Relaxed crystal structures

CrMn2Pd (P4/mmm), relaxed in r2SCAN:
{"group": "P4/mmm", "cell": {"a": 3.1, "c": 6.025}, "sites": [["Cr", "1a", 0, 0, 0], ["Mn", "2h", 0.5, 0.5, 0.2455], ["Pd", "1b", 0, 0, 0.5]]}

CrMn2Pd (Fm-3m), relaxed in r2SCAN:
{"group": "Fm-3m", "cell": {"a": 6.191}, "sites": [["Cr", "4a", 0, 0, 0], ["Pd", "4b", 0.5, 0.5, 0.5], ["Mn", "8c", 0.25, 0.25, 0.25]]}

CrMn2Pd (P4/mmm), relaxed in r2SCAN:
{"group": "P4/mmm", "cell": {"a": 3.983, "c": 3.667}, "sites": [["Pd", "1a", 0, 0, 0], ["Cr", "1c", 0.5, 0.5, 0], ["Mn", "2e", 0, 0.5, 0.5]]}

CrMn2Pd (Cmcm), relaxed in r2SCAN:
{"group": "Cmcm", "cell": {"a": 5.761, "b": 9.09, "c": 4.499}, "sites": [["Pd", "4c", 0, 0.3448, 0.25], ["Cr", "4c", 0, 0.8619, 0.25], ["Mn", "8g", 0.2576, 0.1038, 0.25]]}

CrMn2Pd (I-4m2), relaxed in r2SCAN:
{"group": "I-4m2", "cell": {"a": 3.779, "c": 8.286}, "sites": [["Pd", "2a", 0, 0, 0], ["Mn", "2b", 0, 0, 0.5], ["Cr", "2c", 0, 0.5, 0.25], ["Mn", "2d", 0, 0.5, 0.75]]}

CrMn2Pd (Pmma), relaxed in r2SCAN:
{"group": "Pmma", "cell": {"a": 4.289, "b": 3.107, "c": 8.707}, "sites": [["Pd", "2e", 0.25, 0, 0.141], ["Cr", "2e", 0.25, 0, 0.6299], ["Mn", "2f", 0.25, 0.5, 0.8847], ["Mn", "2f", 0.25, 0.5, 0.388]]}

CrMn2Pd (I4/mmm), relaxed in r2SCAN:
{"group": "I4/mmm", "cell": {"a": 4.031, "c": 14.482}, "sites": [["Pd", "4e", 0, 0, 0.1236], ["Cr", "4e", 0, 0, 0.3744], ["Mn", "4c", 0, 0.5, 0], ["Mn", "4d", 0, 0.5, 0.25]]}

CrMn2Pd (Pmma), relaxed in r2SCAN:
{"group": "Pmma", "cell": {"a": 4.181, "b": 3.314, "c": 16.792}, "sites": [["Pd", "2e", 0.25, 0, 0.0599], ["Pd", "2e", 0.25, 0, 0.8064], ["Mn", "2e", 0.25, 0, 0.313], ["Cr", "2e", 0.25, 0, 0.562], ["Mn", "2f", 0.25, 0.5, 0.9336], ["Mn", "2f", 0.25, 0.5, 0.1856], ["Mn", "2f", 0.25, 0.5, 0.6812], ["Cr", "2f", 0.25, 0.5, 0.4374]]}
